Relaxed crystal structures

YInO3 (P63/mmc), relaxed in PBE:
{"group": "P6_3/mmc", "cell": {"a": 3.667, "c": 12.453}, "sites": [["Y", "2a", 0, 0, 0], ["In", "2c", "1/3", "2/3", 0.25], ["O", "2b", 0, 0, 0.25], ["O", "4f", "1/3", "2/3", 0.0783]]}

InVO4 (I-4), relaxed in PBE:
{"group": "I-4", "cell": {"a": 5.815, "c": 8.564}, "sites": [["In", "2a", 0, 0, 0], ["V", "2c", 0, 0.5, 0.25], ["O", "8g", 0.09, 0.2749, 0.1357]]}

In2Mo3O12 (R3), relaxed in PBE:
{"group": "R3", "cell": {"a": 6.038, "c": 34.176}, "sites": [["In", "3a", 0, 0, 0], ["In", "3a", 0, 0, 0.5], ["Mo", "3a", 0, 0, 0.3857], ["Mo", "3a", 0, 0, 0.615], ["Mo", "3a", 0, 0, 0.1857], ["O", "3a", 0, 0, 0.4377], ["O", "3a", 0, 0, 0.5631], ["O", "3a", 0, 0, 0.2356], ["O", "9b", 0.1741, 0.3459, 0.0357], ["O", "9b", 0.8246, 0.6528, 0.9656], ["O", "9b", 0.2639, 0.2941, 0.1678]]}

In2Mo3O12 (C2), relaxed in PBE:
{"group": "C2", "cell": {"a": 11.959, "b": 6.119, "c": 12.062, "beta": 120.86}, "sites": [["In", "4c", 0.9422, 0, 0.2076], ["Mo", "4c", 0.2388, -0.0086, 0.1675], ["Mo", "2b", 0, 0.265, 0.5], ["O", "4c", 0.1409, 0.0264, 0.9981], ["O", "4c", 1.0394, 0.095, 0.4021], ["O", "4c", 0.1316, 0.4303, 0.6048], ["O", "4c", 0.1211, 1.0311, 0.2146], ["O", "4c", 0.2882, 0.7155, 0.1719], ["O", "4c", 0.3626, 0.1961, 0.2084]]}

In2Cr3O12 (C2), no spin, relaxed in PBE:
{"group": "C2", "cell": {"a": 10.992, "b": 5.979, "c": 12.147, "beta": 115.56}, "sites": [["In", "4c", 0.9352, 0, 0.2088], ["Cr", "4c", 0.2243, -0.0026, 0.1375], ["Cr", "2b", 0, 0.1839, 0.5], ["O", "4c", 0.1376, 0.0165, 0.9885], ["O", "4c", 1.0184, 0.0151, 0.3921], ["O", "4c", 0.1295, 0.339, 0.5638], ["O", "4c", 0.124, 1.0662, 0.2014], ["O", "4c", 0.2747, 0.7359, 0.1711], ["O", "4c", 0.3556, 0.1684, 0.1826]]}

In2W3O12 (R3), relaxed in PBE:
{"group": "R3", "cell": {"a": 6.06, "c": 34.214}, "sites": [["In", "3a", 0, 0, 0], ["In", "3a", 0, 0, 0.5001], ["W", "3a", 0, 0, 0.3857], ["W", "3a", 0, 0, 0.6152], ["W", "3a", 0, 0, 0.1858], ["O", "3a", 0, 0, 0.438], ["O", "3a", 0, 0, 0.5628], ["O", "3a", 0, 0, 0.2363], ["O", "9b", 0.1736, 0.3446, 0.0357], ["O", "9b", 0.8252, 0.6538, 0.9659], ["O", "9b", 0.2633, 0.2953, 0.1679]]}

In2WO4 (C2/c), relaxed in PBE:
{"group": "C2/c", "cell": {"a": 9.88, "b": 8.131, "c": 10.16, "beta": 106.04}, "sites": [["In", "8f", 0.1202, 0.826, 0.0978], ["W", "4e", 0, 0.4212, 0.25], ["O", "8f", 0.8784, 0.2955, 0.123], ["O", "8f", 0.102, 0.5478, 0.1713]]}

In2WO4 (I-42d), relaxed in PBE:
{"group": "I-42d", "cell": {"a": 7.744, "c": 10.778}, "sites": [["In", "8d", 0.4045, 0.25, 0.125], ["W", "4a", 0, 0, 0], ["O", "16e", 0.1835, 0.0458, 0.0962]]}

In2MoO4 (C2/c), relaxed in PBE:
{"group": "C2/c", "cell": {"a": 9.861, "b": 8.003, "c": 10.098, "beta": 105.99}, "sites": [["In", "8f", 0.1227, 0.8295, 0.0992], ["Mo", "4e", 0, 0.4192, 0.25], ["O", "8f", 0.8785, 0.2927, 0.1229], ["O", "8f", 0.1021, 0.5468, 0.172]]}

CdIn2O4 (Fd-3m), relaxed in PBE:
{"group": "Fd-3m", "origin": 2, "cell": {"a": 9.316}, "sites": [["Cd", "8a", 0.125, 0.125, 0.125], ["In", "16d", 0.5, 0.5, 0.5], ["O", "32e", 0.263, 0.263, 0.263]]}
